Relaxed structures from a DFT study of perovskite SrTiO3 with 2 Al for Ti and 1 O vacancy in 4 formula units; lowest arrangement found, stress-free

They can include metastable forms, forms that only their symmetry keeps from distorting, and reference structures, such as a clean host or a free molecule. Many lattices were held, and may come from another functional. Learned potentials proposed many of the starting structures, and made any amorphous part.

A crystal, started in the perovskite structure (Al2Sr4Ti2O11), relaxed in PBEsol with the lattice free:
{"group": "P4/mmm", "cell": {"a": 5.388, "c": 7.779}, "sites": [["Al", "2h", 0.5, 0.5, 0.2744], ["O", "1a", 0, 0, 0], ["O", "1b", 0, 0, 0.5], ["O", "1d", 0.5, 0.5, 0.5], ["O", "8r", 0.2583, 0.2583, 0.2346], ["Sr", "2e", 0, 0.5, 0.5], ["Sr", "2f", 0, 0.5, 0], ["Ti", "2g", 0, 0, 0.2429]]}

A crystal, started in the perovskite structure (Al2Sr4Ti2O11), relaxed in r2SCAN+rVV10 with the lattice free:
{"group": "P4/mmm", "cell": {"a": 5.387, "c": 7.789}, "sites": [["Al", "2h", 0.5, 0.5, 0.2755], ["O", "1a", 0, 0, 0], ["O", "1b", 0, 0, 0.5], ["O", "1d", 0.5, 0.5, 0.5], ["O", "8r", 0.2588, 0.2588, 0.2354], ["Sr", "2e", 0, 0.5, 0.5], ["Sr", "2f", 0, 0.5, 0], ["Ti", "2g", 0, 0, 0.2432]]}

A crystal, started in the perovskite structure (Al2Sr4Ti2O11), relaxed in LDA with the lattice free:
{"group": "P4/mmm", "cell": {"a": 5.339, "c": 7.703}, "sites": [["Al", "2h", 0.5, 0.5, 0.2738], ["O", "1a", 0, 0, 0], ["O", "1b", 0, 0, 0.5], ["O", "1d", 0.5, 0.5, 0.5], ["O", "8r", 0.2584, 0.2584, 0.2344], ["Sr", "2e", 0, 0.5, 0.5], ["Sr", "2f", 0, 0.5, 0], ["Ti", "2g", 0, 0, 0.2432]]}

A crystal, started in the perovskite structure (Al2Sr4Ti2O11), loosely relaxed in PBEsol with the lattice free:
{"group": "Cmmm", "cell": {"a": 7.738, "b": 7.807, "c": 7.505}, "sites": [["Al", "4j", 0, 0.2245, 0.5], ["O", "2a", 0, 0, 0], ["O", "2b", 0, 0.5, 0], ["O", "2d", 0, 0, 0.5], ["O", "4e", 0.25, 0.25, 0], ["O", "4f", 0.25, 0.25, 0.5], ["O", "8n", 0, 0.2757, 0.2608], ["Sr", "8o", 0.2464, 0, 0.2494], ["Ti", "4i", 0, 0.257, 0]]}

A crystal, started in the perovskite structure (Al2Sr4Ti2O11), loosely relaxed in PBEsol with the lattice free:
{"group": "Amm2", "cell": {"a": 7.607, "b": 7.682, "c": 7.764}, "sites": [["Al", "2a", 0, 0, 0.9813], ["Al", "2b", 0.5, 0, 0.5075], ["O", "2a", 0, 0, 0.7523], ["O", "2b", 0.5, 0, 0.2617], ["O", "2b", 0.5, 0, 0.7585], ["O", "4c", 0.2322, 0, 0.0382], ["O", "4c", 0.2485, 0, 0.4914], ["O", "4d", 0, 0.2482, 0.4819], ["O", "4e", 0.5, 0.2494, 0.5088], ["Sr", "8f", 0.2655, 0.2467, 0.7621], ["Ti", "2a", 0, 0, 0.5241], ["Ti", "2b", 0.5, 0, 0.0216]]}
